Relaxed point defects in Ba2ScInSe5 (Cmc21)

Each is one defect in a periodic cell, named by the atoms that it adds and removes. Nearby atoms may have rearranged, and its site needn't be the most stable one. Unless it was free, the lattice is the bulk crystal's, which may come from another functional.

One Se vacancy (Ba12In6Sc6Se29, charge +2), relaxed in r2SCAN+rVV10:
53
Lattice="-6.2855 -9.3116 0 6.2855 -9.3116 0 0 0 13.2373" pbc="T T T"
Se 2.091 -3.894 0.449
Se -2.074 -3.895 0.451
Se -2.088 -10.465 1.646
Se 2.109 -10.467 1.644
Se 0.009 -1.028 1.639
Sc 0.011 -3.999 2.16
Sc -2.425 -13.232 2.393
Sc 2.441 -13.236 2.392
Se 0 -6.582 2.405
Se -4.191 -6.475 2.364
Se 4.197 -6.474 2.357
In -4.202 -10.283 3.176
In 0.01 -10.302 3.18
In 4.219 -10.28 3.177
Se 0.009 -12.912 3.724
Se -1.966 -3.533 4.143
Se 1.982 -3.535 4.146
Ba 0.002 -16.07 4.911
Ba 2.083 -6.826 4.948
Ba -2.076 -6.827 4.951
Se -4.184 -9.211 5.441
Se 4.194 -9.21 5.442
Se 0.007 -9.275 5.469
Ba -2.101 -11.511 6.633
Ba 2.117 -11.513 6.633
Ba 0.007 -2.149 6.673
Se -2.097 -14.719 7.078
Se 2.103 -14.719 7.077
Se 0.005 -5.398 7.087
Se 0.004 -17.57 8.289
Se -2.098 -8.28 8.326
Se 2.102 -8.28 8.329
Sc 0.001 -14.652 8.796
Sc -2.083 -5.36 8.8
Sc 2.083 -5.361 8.799
Se -4.178 -12.074 9.042
Se 0.009 -12.051 9.036
Se 4.2 -12.074 9.042
In -4.205 -8.273 9.83
In 4.212 -8.269 9.83
In 0.002 -8.339 9.855
Se -2.045 -15.049 10.743
Se 2.055 -15.049 10.739
Se 0.003 -5.788 10.699
Ba -2.134 -11.802 11.473
Ba 2.15 -11.799 11.472
Ba 0.008 -2.512 11.524
Se 0.005 -9.459 12.129
Se -4.184 -9.402 12.085
Se 4.194 -9.401 12.085
Ba 0.006 -16.509 13.211
Ba -2.081 -7.112 13.197
Ba 2.087 -7.112 13.198

One Se vacancy (Ba12In6Sc6Se29, charge -2), loosely relaxed in r2SCAN+rVV10:
53
Lattice="-6.2855 -9.3116 0 6.2855 -9.3116 0 0 0 13.2373" pbc="T T T"
Ba 0.048 -16.373 0.042
Ba 2.14 -6.967 0.043
Ba -2.045 -7.045 0.07
Se 0.106 -13.15 0.522
Se -2.161 -3.794 0.53
Se 2.145 -3.821 0.529
Se 0.115 -1.018 1.746
Se -1.905 -10.342 1.775
Sc -1.998 -13.113 2.278
Sc -0.061 -3.799 2.297
Sc 2.11 -13.299 2.387
Se 0.052 -6.434 2.427
Se 4.253 -6.433 2.43
In 3.799 -9.509 2.523
Se -4.164 -6.588 2.458
In 0.626 -10.452 3.033
In -4.062 -10.272 3.188
Se -2.122 -3.523 4.092
Se 2.124 -3.5 4.139
Se -0.029 -12.985 4.226
Ba -2.023 -6.783 4.928
Ba 0.001 -16.175 4.966
Ba 2.118 -6.818 4.969
Se 4.191 -9.251 5.269
Se 0.019 -9.25 5.389
Se -4.122 -9.198 5.502
Ba 2.149 -11.454 6.508
Ba -0.012 -2.126 6.504
Ba -2.026 -11.471 6.571
Se -2.067 -14.699 7.128
Se 2.142 -14.709 7.119
Se 0.048 -5.35 7.114
Se 0.04 -17.553 8.342
Se -2.021 -8.239 8.342
Se 2.136 -8.24 8.341
Sc 0.035 -14.615 8.823
Sc -2.055 -5.275 8.816
Sc 2.143 -5.269 8.835
Se -4.155 -12 9.08
Se 0.039 -12.027 9.061
Se 4.246 -11.994 9.057
In -4.129 -8.265 9.841
In 0.065 -8.264 9.887
In 4.224 -8.318 9.888
Se -2.042 -15.044 10.732
Se 2.138 -15.035 10.727
Se 0.025 -5.712 10.734
Ba 2.13 -11.804 11.55
Ba -2.049 -11.78 11.654
Ba 0.039 -2.448 11.677
Se -4.137 -9.33 12.122
Se 0.078 -9.341 12.178
Se 4.164 -9.339 12.22

One Se vacancy (Ba12In6Sc6Se29, charge -1, atomic moments summing to 0.7 μB), relaxed in r2SCAN+rVV10:
53
Lattice="-6.2855 -9.3116 0 6.2855 -9.3116 0 0 0 13.2373" pbc="T T T"
Ba 0.034 -16.372 0.035
Ba -2.042 -7.056 0.039
Ba 2.132 -6.949 0.018
Se 0.135 -13.135 0.516
Se -2.125 -3.812 0.506
Se 2.143 -3.8 0.507
Se 0.01 -0.999 1.744
Se -1.998 -10.316 1.751
Sc -1.999 -13.137 2.249
Sc 0.002 -3.827 2.249
Sc 2.143 -13.352 2.306
Se -4.154 -6.6 2.446
Se 4.225 -6.456 2.419
Se 0.049 -6.449 2.423
In 3.805 -10.163 2.947
In 0.477 -10.192 2.99
In -4.139 -10.257 3.197
Se 0.092 -12.821 4.1
Se -2.092 -3.498 4.091
Se 2.146 -3.492 4.112
Ba 0.009 -16.108 4.944
Ba -2.022 -6.783 4.939
Ba 2.134 -6.799 4.951
Se 0.044 -9.222 5.429
Se 4.227 -9.227 5.401
Se -4.144 -9.175 5.496
Ba -2.028 -11.457 6.563
Ba 2.144 -11.455 6.582
Ba 0.023 -2.14 6.555
Se -2.057 -14.68 7.103
Se 2.14 -14.703 7.103
Se 0.052 -5.359 7.104
Se 2.142 -8.242 8.345
Se 0.019 -17.557 8.357
Se -2.031 -8.244 8.361
Sc 0.043 -14.608 8.816
Sc -2.052 -5.288 8.813
Sc 2.141 -5.269 8.823
Se -4.14 -12.001 9.068
Se 0.036 -12.02 9.056
Se 4.255 -12.011 9.054
In -4.149 -8.26 9.851
In 0.068 -8.264 9.891
In 4.212 -8.266 9.898
Se -2.041 -15.016 10.728
Se 2.138 -15.03 10.719
Se 0.033 -5.708 10.722
Ba 2.145 -11.8 11.525
Ba -2.042 -11.758 11.631
Ba 0.04 -2.443 11.629
Se -4.146 -9.331 12.131
Se 0.095 -9.343 12.183
Se 4.176 -9.341 12.192

One Ba vacancy (Ba11In6Sc6Se30, charge -2), relaxed in r2SCAN+rVV10:
53
Lattice="-6.2855 -9.3116 0 6.2855 -9.3116 0 0 0 13.2373" pbc="T T T"
Ba -2.274 -7.111 0.017
Ba 2.278 -7.111 0.019
Se 0.005 -13.236 0.465
Se -2.101 -3.904 0.455
Se 2.11 -3.903 0.454
Se -2.104 -10.322 1.7
Se 2.117 -10.316 1.704
Se 0.01 -1.088 1.669
Sc -2.044 -13.321 2.17
Sc 2.058 -13.322 2.171
Sc 0.005 -3.96 2.171
Se -0.002 -6.565 2.366
Se -4.218 -6.539 2.482
Se 4.212 -6.537 2.488
In -4.212 -10.311 3.205
In 0.004 -10.313 3.195
In 4.228 -10.307 3.202
Se 0.007 -12.831 4.097
Se -2.089 -3.533 4.077
Se 2.096 -3.534 4.079
Ba 0.001 -16.114 4.899
Ba -2.094 -6.791 4.894
Ba 2.092 -6.793 4.898
Se -4.185 -9.228 5.487
Se 0.004 -9.224 5.473
Se 4.194 -9.229 5.485
Ba -2.09 -11.522 6.589
Ba 2.102 -11.521 6.594
Ba 0.005 -2.215 6.587
Se -2.088 -14.726 7.032
Se 2.089 -14.726 7.03
Se 0 -5.419 7.044
Se 0.002 -17.598 8.317
Se -2.108 -8.306 8.317
Se 2.112 -8.306 8.318
Sc 0.006 -14.678 8.794
Sc -2.109 -5.356 8.78
Sc 2.112 -5.356 8.778
Se -4.18 -12.077 8.999
Se 0.006 -12.079 9.015
Se 4.197 -12.078 9
In 0.002 -8.279 9.835
In -4.211 -8.295 9.888
In 4.216 -8.288 9.889
Se -2.144 -15.047 10.614
Se 2.138 -15.049 10.612
Se -0.003 -5.752 10.667
Ba 0.005 -2.513 11.537
Ba -2.075 -11.83 11.563
Ba 2.085 -11.829 11.56
Se -4.207 -9.449 12.096
Se 0.002 -9.351 12.112
Se 4.209 -9.449 12.093

One Ba vacancy (Ba11In6Sc6Se30, charge -1, atomic moments summing to 0.6 μB), relaxed in r2SCAN+rVV10:
53
Lattice="-6.2855 -9.3116 0 6.2855 -9.3116 0 0 0 13.2373" pbc="T T T"
Se 0 -13.27 0.51
Se -2.107 -3.906 0.465
Se 2.114 -3.906 0.463
Se -2.078 -10.343 1.687
Se 2.092 -10.341 1.679
Se 0.006 -1.107 1.652
Sc -2.111 -13.29 2.236
Sc 2.124 -13.3 2.235
Sc 0.006 -3.968 2.17
Se 0.003 -6.578 2.356
Se -4.249 -6.515 2.447
Se 4.25 -6.509 2.44
In -4.212 -10.329 3.184
In 0.009 -10.294 3.223
In 4.22 -10.333 3.183
Se 0.006 -12.821 4.108
Se -2.071 -3.543 4.099
Se 2.078 -3.54 4.103
Ba 0.001 -16.109 4.926
Ba -2.096 -6.785 4.891
Ba 2.098 -6.786 4.889
Se 4.187 -9.224 5.448
Se -4.18 -9.223 5.451
Se 0.004 -9.201 5.49
Ba -2.094 -11.506 6.609
Ba 2.103 -11.505 6.612
Ba 0.004 -2.191 6.609
Se -2.092 -14.721 7.031
Se 2.096 -14.72 7.034
Se 0.002 -5.418 7.036
Se 0.001 -17.596 8.312
Se -2.115 -8.307 8.325
Se 2.118 -8.305 8.322
Sc 0 -14.676 8.791
Sc -2.101 -5.357 8.781
Sc 2.106 -5.356 8.779
Se -4.188 -12.078 9.006
Se 0.008 -12.075 9.022
Se 4.203 -12.079 9.006
In 0.002 -8.316 9.828
In -4.222 -8.297 9.893
In 4.223 -8.296 9.892
Se -2.132 -15.041 10.603
Se 2.128 -15.041 10.603
Se -0.002 -5.774 10.654
Ba -2.102 -11.828 11.533
Ba 2.112 -11.825 11.535
Ba 0.005 -2.52 11.532
Se -4.215 -9.444 12.106
Se 0.003 -9.374 12.124
Se 4.222 -9.444 12.103
Ba -2.26 -7.113 13.224
Ba 2.264 -7.112 13.221

One Sc vacancy (Ba12In6Sc5Se30, charge -3), relaxed in r2SCAN+rVV10:
53
Lattice="-6.2855 -9.3116 0 6.2855 -9.3116 0 0 0 13.2373" pbc="T T T"
Se 0.004 -13.193 0.475
Se -2.093 -3.869 0.47
Se 2.099 -3.869 0.471
Se 0.007 -0.993 1.638
Se -2.092 -10.325 1.688
Se 2.105 -10.325 1.687
Sc -2.098 -13.304 2.186
Sc 2.11 -13.305 2.188
Sc 0.004 -3.966 2.169
Se -4.225 -6.558 2.438
Se 4.218 -6.557 2.435
Se -0.004 -6.539 2.397
In -4.209 -10.301 3.191
In 0.005 -10.321 3.212
In 4.219 -10.298 3.189
Se -2.074 -3.524 4.045
Se 2.08 -3.526 4.044
Se 0.003 -12.855 4.073
Ba -2.092 -6.802 4.956
Ba 2.088 -6.801 4.952
Ba 0.001 -16.001 5.27
Se 0.004 -9.26 5.489
Se -4.191 -9.242 5.467
Se 4.202 -9.239 5.465
Ba -2.117 -11.586 6.643
Ba 2.13 -11.578 6.642
Ba 0.007 -2.226 6.65
Se 0.003 -5.401 7.042
Se -2.293 -14.726 7.061
Se 2.29 -14.723 7.072
Se 0.001 -17.858 8.28
Se -2.105 -8.231 8.307
Se 2.111 -8.24 8.31
Sc -2.026 -5.39 8.84
Sc 2.04 -5.395 8.842
Se -4.184 -12.073 9.043
Se 4.198 -12.069 9.043
Se 0.007 -11.657 9.035
In 0.001 -9.05 9.606
In -4.252 -8.098 9.785
In 4.256 -8.105 9.791
Se 0.001 -5.788 10.679
Se -2.267 -15.05 10.838
Se 2.263 -15.05 10.842
Ba -2.096 -11.838 11.521
Ba 2.107 -11.836 11.522
Ba 0.007 -2.529 11.488
Se -4.191 -9.383 12.017
Se 4.193 -9.384 12.024
Se 0 -9.396 12.141
Ba 0 -16.385 13.15
Ba -2.079 -7.091 13.135
Ba 2.079 -7.091 13.136

One Sc vacancy (Ba12In6Sc5Se30, charge -2, atomic moments summing to 0.6 μB), loosely relaxed in r2SCAN+rVV10:
53
Lattice="-6.2855 -9.3116 0 6.2855 -9.3116 0 0 0 13.2373" pbc="T T T"
Se 0.003 -13.194 0.474
Se -2.095 -3.87 0.475
Se 2.098 -3.87 0.477
Se -2.09 -10.334 1.688
Se 2.101 -10.334 1.69
Se 0.006 -1.019 1.655
Sc -2.096 -13.3 2.19
Sc 2.103 -13.304 2.19
Sc 0.005 -3.969 2.176
Se -4.226 -6.562 2.431
Se 4.22 -6.558 2.433
Se -0.005 -6.547 2.385
In -4.201 -10.31 3.197
In 0.004 -10.323 3.212
In 4.211 -10.312 3.196
Se 0.005 -12.862 4.081
Se -2.092 -3.549 4.064
Se 2.082 -3.543 4.054
Ba -2.086 -6.83 4.925
Ba 2.084 -6.817 4.927
Ba -0.009 -16.02 5.207
Se -0.003 -9.259 5.489
Se -4.195 -9.243 5.47
Se 4.202 -9.24 5.464
Ba -2.119 -11.58 6.63
Ba 2.118 -11.534 6.639
Ba 0.006 -2.222 6.646
Se 0.003 -5.412 7.041
Se -2.291 -14.747 7.069
Se 2.3 -14.716 7.08
Se 0.01 -17.833 8.274
Se -2.11 -8.221 8.305
Se 2.129 -8.232 8.302
Sc -1.995 -5.388 8.88
Sc 2.032 -5.395 8.864
Se -4.184 -12.072 9.039
Se 4.193 -12.068 9.041
Se 0.003 -11.636 9.029
In 0.007 -9.032 9.594
In -4.249 -8.133 9.802
In 4.265 -8.103 9.801
Se 0.011 -5.782 10.69
Se -2.267 -15.039 10.815
Se 2.254 -15.04 10.77
Ba -2.095 -11.83 11.533
Ba 2.103 -11.821 11.536
Ba 0.007 -2.525 11.5
Se -4.192 -9.377 12.044
Se 4.197 -9.379 12.029
Se -0.004 -9.361 12.128
Ba -2.091 -7.077 13.138
Ba 2.093 -7.087 13.147
Ba -0.008 -16.386 13.167

One In vacancy (Ba12In5Sc6Se30, charge -3), relaxed in r2SCAN+rVV10:
53
Lattice="-6.2855 -9.3116 0 6.2855 -9.3116 0 0 0 13.2373" pbc="T T T"
Ba -0.002 -16.397 0.045
Ba -2.094 -7.176 0.088
Ba 2.089 -7.178 0.089
Se 0.002 -13.216 0.435
Se -2.078 -3.951 0.44
Se 2.077 -3.951 0.441
Se 0.006 -1.021 1.657
Se -2 -10.391 1.788
Se 2.008 -10.387 1.795
Sc 0.001 -3.96 2.153
Sc -1.984 -13.108 2.282
Sc 1.988 -13.106 2.28
Se -4.192 -6.5 2.417
Se -0.005 -6.535 2.426
Se 4.184 -6.502 2.416
In -4.128 -10.337 3.114
In 4.138 -10.336 3.115
Se 0.002 -12.924 4.11
Se -2.06 -3.562 4.076
Se 2.066 -3.563 4.076
Ba -0.002 -16.076 4.884
Ba -2.053 -6.938 4.908
Ba 2.05 -6.938 4.908
Se -4.247 -9.252 5.422
Se 4.25 -9.252 5.424
Se 0.003 -9.232 5.6
Ba -2.035 -11.47 6.461
Ba 2.041 -11.473 6.459
Ba 0.003 -2.216 6.572
Se -2.112 -14.725 7.079
Se 2.11 -14.727 7.079
Se 0.001 -5.402 7.07
Se -0.002 -17.573 8.304
Se -2.126 -8.316 8.275
Se 2.123 -8.316 8.275
Sc -0.002 -14.628 8.798
Sc -2.095 -5.333 8.783
Sc 2.093 -5.334 8.783
Se -4.164 -12.063 9.026
Se 0.006 -12.058 9.048
Se 4.176 -12.062 9.025
In -4.191 -8.266 9.831
In -0.001 -8.346 9.751
In 4.188 -8.267 9.83
Se -2.09 -15.052 10.704
Se 2.089 -15.053 10.705
Se -0.002 -5.814 10.666
Ba -2.113 -11.808 11.637
Ba 2.116 -11.809 11.637
Ba 0.002 -2.548 11.558
Se -0.004 -9.395 12.049
Se -4.226 -9.384 12.089
Se 4.218 -9.385 12.088

One In vacancy (Ba12In5Sc6Se30, charge -2, atomic moments summing to 0.6 μB), relaxed in r2SCAN+rVV10:
53
Lattice="-6.2855 -9.3116 0 6.2855 -9.3116 0 0 0 13.2373" pbc="T T T"
Ba -0.002 -16.397 0.04
Ba -2.097 -7.18 0.101
Ba 2.094 -7.173 0.094
Se 0 -13.209 0.44
Se -2.081 -3.949 0.456
Se 2.09 -3.942 0.458
Se 0.005 -1.017 1.656
Se -1.985 -10.354 1.832
Se 2 -10.362 1.82
Sc 0.003 -3.953 2.158
Sc -1.994 -13.089 2.277
Sc 1.996 -13.087 2.275
Se -4.212 -6.477 2.417
Se -0.002 -6.537 2.445
Se 4.203 -6.475 2.415
In -4.135 -10.315 3.122
In 4.143 -10.32 3.119
Se 0.004 -12.85 4.142
Se -2.06 -3.549 4.076
Se 2.066 -3.546 4.077
Ba -0.002 -16.073 4.886
Ba -2.112 -6.86 4.869
Ba 2.11 -6.857 4.867
Se -4.222 -9.244 5.436
Se 4.224 -9.244 5.431
Se 0.005 -9.286 5.497
Ba 2.105 -11.553 6.497
Ba -2.098 -11.549 6.501
Ba 0.001 -2.219 6.55
Se -0.002 -5.448 7.046
Se -2.114 -14.752 7.084
Se 2.111 -14.754 7.086
Se -0.004 -17.584 8.272
Se -2.094 -8.306 8.274
Se 2.083 -8.309 8.267
Sc -0.003 -14.643 8.796
Sc -2.088 -5.34 8.791
Sc 2.084 -5.34 8.79
Se -4.186 -12.073 9.025
Se 0.008 -12.065 9.03
Se 4.197 -12.072 9.027
In -4.199 -8.299 9.807
In -0.003 -8.326 9.808
In 4.19 -8.301 9.803
Se -2.106 -15.084 10.682
Se 2.098 -15.084 10.685
Se -0.002 -5.792 10.679
Ba -2.109 -11.819 11.628
Ba 2.117 -11.822 11.633
Ba 0.003 -2.546 11.58
Se -4.212 -9.391 12.073
Se 0 -9.405 12.08
Se 4.207 -9.389 12.07

One interstitial Se atom (Ba12In6Sc6Se31, charge -2), relaxed in r2SCAN+rVV10:
55
Lattice="-6.2855 -9.3116 0 6.2855 -9.3116 0 0 0 13.2373" pbc="T T T"
Se 0.025 -13.217 0.433
Se -2.093 -3.877 0.403
Se 2.081 -3.905 0.439
Se -2.08 -9.885 1.445
Se 2.039 -10.316 1.691
Se 0.063 -1.009 1.684
Sc -2.086 -13.461 1.9
Sc 2.18 -13.3 2.23
Sc -0.074 -3.996 2.235
Se -4.168 -6.599 2.337
Se -0.029 -6.605 2.338
Se 4.189 -6.669 2.367
In 4.194 -10.323 3.138
In -4.026 -10.487 3.173
In -0.159 -10.519 3.194
Se -2.118 -12.131 4.005
Se -2.096 -3.501 4.027
Se 0.78 -13.056 4.319
Se 1.303 -3.758 4.331
Ba 0.03 -16.081 4.876
Ba -2.096 -6.803 4.864
Ba 2.057 -6.775 4.874
Se -4.227 -9.222 5.421
Se 0.042 -9.228 5.429
Se 4.195 -9.187 5.414
Ba 2.154 -11.455 6.655
Ba -0.047 -2.142 6.658
Ba -2.093 -11.266 6.941
Se -2.094 -14.608 7.09
Se 2.135 -14.742 7.172
Se -0.039 -5.428 7.175
Se -0.032 -17.548 8.262
Se -2.096 -8.198 8.32
Se 2.13 -8.237 8.263
Sc -0.006 -14.616 8.798
Sc 2.101 -5.307 8.798
Sc -2.095 -5.308 8.858
Se -4.244 -12.041 9.138
Se 0.069 -12.038 9.133
Se 4.199 -12.036 9.128
In 4.193 -8.26 9.826
In -4.231 -8.239 9.792
In 0.042 -8.241 9.79
Se -2.094 -15.05 10.704
Se 2.056 -15.052 10.734
Se 0.04 -5.742 10.734
Ba -2.09 -11.756 11.61
Ba 2.113 -11.793 11.634
Ba -0.008 -2.485 11.637
Se -4.204 -9.365 12.03
Se 0.01 -9.366 12.027
Se 4.19 -9.36 12.088
Ba -2.095 -7.034 13.147
Ba 0.036 -16.448 13.228
Ba 2.056 -7.136 13.23

One interstitial Se atom (Ba12In6Sc6Se31, charge -1, atomic moments summing to 0.7 μB), loosely relaxed in r2SCAN+rVV10:
55
Lattice="-6.2855 -9.3116 0 6.2855 -9.3116 0 0 0 13.2373" pbc="T T T"
Se -2.093 -3.936 0.328
Se 0.082 -13.225 0.404
Se 2.031 -3.909 0.424
Se -2.085 -10.248 1.559
Se 2.07 -10.303 1.665
Se 0.044 -1.003 1.659
Sc -2.078 -13.377 1.822
Sc 2.231 -13.29 2.123
Sc -0.135 -3.976 2.127
Se 4.192 -6.622 2.309
Se -4.163 -6.577 2.362
Se -0.033 -6.577 2.364
In 4.201 -10.288 3.136
In -4.095 -10.604 3.246
In -0.083 -10.581 3.243
Se -2.101 -3.516 4.008
Se -2.12 -12.618 4.198
Se 0.823 -12.89 4.281
Se 1.236 -3.587 4.306
Ba 0.003 -16.014 4.853
Ba -2.099 -6.784 4.891
Ba 2.09 -6.701 4.852
Se -4.202 -9.214 5.394
Se 0.02 -9.213 5.402
Se 4.194 -9.144 5.405
Ba 2.161 -11.374 6.726
Ba -0.055 -2.049 6.742
Ba -2.09 -11.253 6.944
Se 2.118 -14.686 7.129
Se -0.025 -5.373 7.133
Se -2.095 -14.639 7.156
Se -0.008 -17.531 8.282
Se -2.095 -8.184 8.313
Se 2.104 -8.222 8.277
Sc 0.002 -14.615 8.816
Sc -2.098 -5.298 8.828
Sc 2.088 -5.306 8.816
Se -4.24 -12.032 9.135
Se 0.065 -12.031 9.13
Se 4.197 -12.029 9.132
In -4.207 -8.238 9.821
In 0.019 -8.237 9.816
In 4.188 -8.239 9.82
Se 2.083 -15.052 10.724
Se -2.096 -15.044 10.733
Se 0.013 -5.738 10.723
Ba -2.089 -11.788 11.566
Ba 2.117 -11.762 11.599
Ba -0.009 -2.455 11.606
Se -4.183 -9.386 12.056
Se -0.006 -9.383 12.052
Se 4.191 -9.348 12.076
Ba 0.037 -16.448 13.218
Ba -2.096 -7.139 13.216
Ba 2.06 -7.129 13.218

One interstitial Ba atom (Ba13In6Sc6Se30, charge +2), loosely relaxed in r2SCAN+rVV10:
55
Lattice="-6.2855 -9.3116 0 6.2855 -9.3116 0 0 0 13.2373" pbc="T T T"
Se 2.109 -3.817 0.437
Se -0.069 -13.046 0.464
Se -2.035 -3.724 0.463
Ba -4.098 -10.065 0.615
Se 2.092 -10.337 1.73
Sc 2.099 -13.316 2.126
Sc -2.035 -13.355 2.231
Se -4.197 -6.611 2.197
Sc -0.047 -3.992 2.226
Se 4.186 -6.557 2.331
Se 0.005 -6.511 2.322
Se -0.082 -0.589 2.405
Se -1.984 -9.726 2.535
In 0.252 -10.469 3.5
In 3.951 -10.463 3.477
In -4.196 -10.383 3.858
Se 0.046 -13.017 4.078
Se -2.138 -3.698 4.082
Se 2.115 -3.624 4.073
Ba -0.026 -16.318 4.816
Ba -2.065 -7.012 4.814
Ba 2.09 -6.878 4.864
Se 0.146 -9.3 5.712
Se 4.069 -9.291 5.681
Se -4.199 -9.199 6.005
Ba -2.038 -11.595 6.623
Ba -0.056 -2.283 6.635
Ba 2.107 -11.697 6.666
Se -2.122 -14.781 6.954
Se 0.025 -5.469 6.956
Se 2.095 -14.938 7.07
Se -0.245 -17.582 8.186
Se -1.86 -8.266 8.189
Se 2.095 -8.47 8.484
Sc -0.124 -14.731 8.71
Sc 2.096 -5.487 8.684
Sc -1.975 -5.421 8.711
Se -4.19 -12.239 8.899
Se 0.026 -12.144 8.99
Se 4.173 -12.147 9.004
In -4.196 -7.872 9.138
In -0.008 -8.385 9.965
In 4.192 -8.384 9.964
Se -2.145 -15.096 10.643
Se 2.089 -14.972 10.625
Se 0.05 -5.783 10.642
Se -4.227 -9.302 11.189
Ba -2.081 -11.913 11.262
Ba -0.018 -2.594 11.29
Ba 2.088 -11.748 11.51
Se -0.166 -9.441 12.261
Se 4.316 -9.439 12.258
Ba -0.031 -16.189 12.98
Ba -2.067 -6.846 12.981
Ba 2.086 -7.126 13.189

One interstitial Sc atom (Ba12In6Sc7Se30, charge +3), loosely relaxed in r2SCAN+rVV10:
55
Lattice="-6.2855 -9.3116 0 6.2855 -9.3116 0 0 0 13.2373" pbc="T T T"
Se -0.03 -13.115 0.442
Se -2.06 -3.8 0.442
Se 2.103 -3.837 0.355
Sc -4.176 -10.685 0.717
Se 2.097 -10.299 1.623
Se -2.11 -10.01 1.976
Se 0.027 -0.726 1.968
Sc 2.1 -13.297 2.12
Sc -1.967 -13.312 2.23
Sc -0.118 -3.985 2.23
Se -4.194 -6.552 2.356
Se 0.021 -6.508 2.369
Se 4.166 -6.521 2.376
In 0.181 -10.34 3.319
In 4.013 -10.336 3.317
In -4.189 -10.208 3.678
Se 0.03 -12.869 4.046
Se -2.115 -3.554 4.048
Se 2.107 -3.49 3.995
Ba -0.008 -16.13 4.896
Ba -2.088 -6.818 4.892
Ba 2.092 -6.791 4.917
Se 0.012 -9.224 5.533
Se 4.185 -9.221 5.53
Se -4.19 -9.128 5.856
Ba -2.066 -11.58 6.628
Ba 2.101 -11.577 6.61
Ba -0.024 -2.269 6.629
Se -2.102 -14.781 7.045
Se 0.007 -5.469 7.044
Se 2.096 -14.818 7.076
Se -0.102 -17.685 8.301
Se -1.994 -8.369 8.298
Se 2.095 -8.368 8.368
Sc -0.039 -14.733 8.747
Sc -2.059 -5.423 8.747
Sc 2.094 -5.428 8.767
Se -4.185 -12.141 8.971
Se 0.067 -12.146 8.961
Se 4.136 -12.147 8.965
In -4.19 -8.171 9.563
In 0.027 -8.359 9.909
In 4.161 -8.359 9.91
Se -2.107 -15.116 10.686
Se 2.092 -15.115 10.687
Se 0.013 -5.803 10.686
Ba -1.981 -11.916 11.269
Ba -0.103 -2.603 11.273
Ba 2.097 -11.804 11.494
Se -4.19 -9.401 11.87
Se -0.065 -9.45 12.179
Se 4.254 -9.451 12.179
Ba -0.022 -16.318 13.156
Ba 2.094 -7.155 13.174
Ba -2.074 -7 13.155

One interstitial Sc atom (Ba12In6Sc7Se30, charge +2, atomic moments summing to 0.7 μB), loosely relaxed in r2SCAN+rVV10:
55
Lattice="-6.2855 -9.3116 0 6.2855 -9.3116 0 0 0 13.2373" pbc="T T T"
Se 2.09 -4.028 0.251
Se 0.042 -13.255 0.429
Se -2.123 -3.942 0.427
Sc -4.185 -11.006 1.156
Se -1.815 -10.174 1.625
Se -0.256 -0.821 1.648
Se 2.103 -10.397 1.667
Sc 2.104 -13.299 2.143
Sc -1.93 -13.337 2.208
Sc -0.15 -4.035 2.206
Se -0.017 -6.564 2.419
Se 4.197 -6.553 2.418
Se -4.192 -6.659 2.45
In 0.126 -10.337 3.297
In 4.077 -10.334 3.3
In -4.183 -9.405 3.365
Se 2.097 -3.172 3.651
Se 0.031 -12.885 4.062
Se -2.11 -3.571 4.06
Ba 2.092 -6.704 4.905
Ba -0.043 -16.07 5.021
Ba -2.059 -6.753 5.027
Se 0.027 -9.202 5.513
Se 4.16 -9.201 5.518
Se -4.19 -9.09 5.815
Ba -2.092 -11.513 6.58
Ba 2.096 -11.545 6.626
Ba 0.004 -2.2 6.576
Se -2.113 -14.709 7.077
Se 2.093 -14.748 7.12
Se 0.018 -5.399 7.08
Se -0.034 -17.671 8.343
Se -2.063 -8.358 8.34
Se 2.095 -8.273 8.256
Sc -0.018 -14.711 8.805
Sc -2.082 -5.397 8.806
Sc 2.095 -5.366 8.81
Se -4.183 -12.067 8.993
Se 0.032 -12.121 8.979
Se 4.17 -12.118 8.976
In -4.19 -8.352 9.79
In 0.054 -8.337 9.823
In 4.135 -8.341 9.825
Se 2.096 -15.185 10.721
Se -2.105 -15.118 10.694
Se 0.009 -5.804 10.695
Ba -2.002 -11.9 11.373
Ba -0.086 -2.583 11.368
Ba 2.1 -11.866 11.49
Se -4.192 -9.51 12.137
Se 0.007 -9.456 12.065
Se 4.182 -9.457 12.071
Ba -0.033 -16.444 13.174
Ba 2.093 -7.237 13.227
Ba -2.064 -7.135 13.178

One interstitial In atom (Ba12In7Sc6Se30, charge +3), relaxed in r2SCAN+rVV10:
55
Lattice="-6.2855 -9.3116 0 6.2855 -9.3116 0 0 0 13.2373" pbc="T T T"
Ba 0.248 -16.779 0.07
Ba 1.844 -7.462 0.066
Se -0.052 -13.096 0.426
Se 2.152 -3.777 0.431
Se -2.092 -3.9 0.49
Se 2.065 -10.457 1.668
Se 0.044 -1.148 1.67
Se -2.086 -10.27 1.777
Sc 2.184 -13.318 2.246
Se 4.187 -6.451 2.217
Sc -0.077 -4.007 2.247
Sc -2.09 -12.95 2.483
Se -4.178 -6.567 2.456
Se -0.018 -6.568 2.453
In 4.196 -10.36 3.16
In -4.214 -10.225 3.276
In 0.038 -10.224 3.277
Se 0.025 -12.826 4.108
Se -2.089 -3.574 4.079
Se 2.083 -3.512 4.114
Ba -0.005 -16.074 4.963
Ba -2.096 -6.856 4.966
Ba 2.095 -6.763 4.963
Se 4.191 -9.172 5.365
Se -4.224 -9.205 5.553
Se 0.035 -9.204 5.554
Ba -2.092 -11.528 6.642
Ba 2.146 -11.483 6.598
Ba -0.047 -2.172 6.599
Se 2.13 -14.719 7.057
Se -0.036 -5.407 7.057
Se -2.098 -14.76 7.218
Se -0.012 -17.583 8.3
Se -2.096 -8.302 8.292
Se 2.1 -8.269 8.3
Sc 0.145 -14.657 8.769
Sc -2.098 -5.356 8.819
Sc 1.944 -5.346 8.77
Se -4.272 -12.073 8.965
Se 0.094 -12.073 8.967
Se 4.196 -12.065 9.04
In 4.187 -8.47 9.795
In -4.194 -8.33 9.792
In 0.001 -8.327 9.796
Se -2.099 -15.093 10.608
Se 2.087 -15.109 10.713
Se 0.004 -5.796 10.718
Ba -2.091 -11.696 11.208
Ba 2.116 -11.851 11.503
Ba -0.013 -2.539 11.503
Se -4.106 -9.488 12.035
Se -0.083 -9.49 12.036
Se 4.19 -9.405 12.126
In -2.096 -14.517 13.119
Ba -2.096 -7.087 13.188
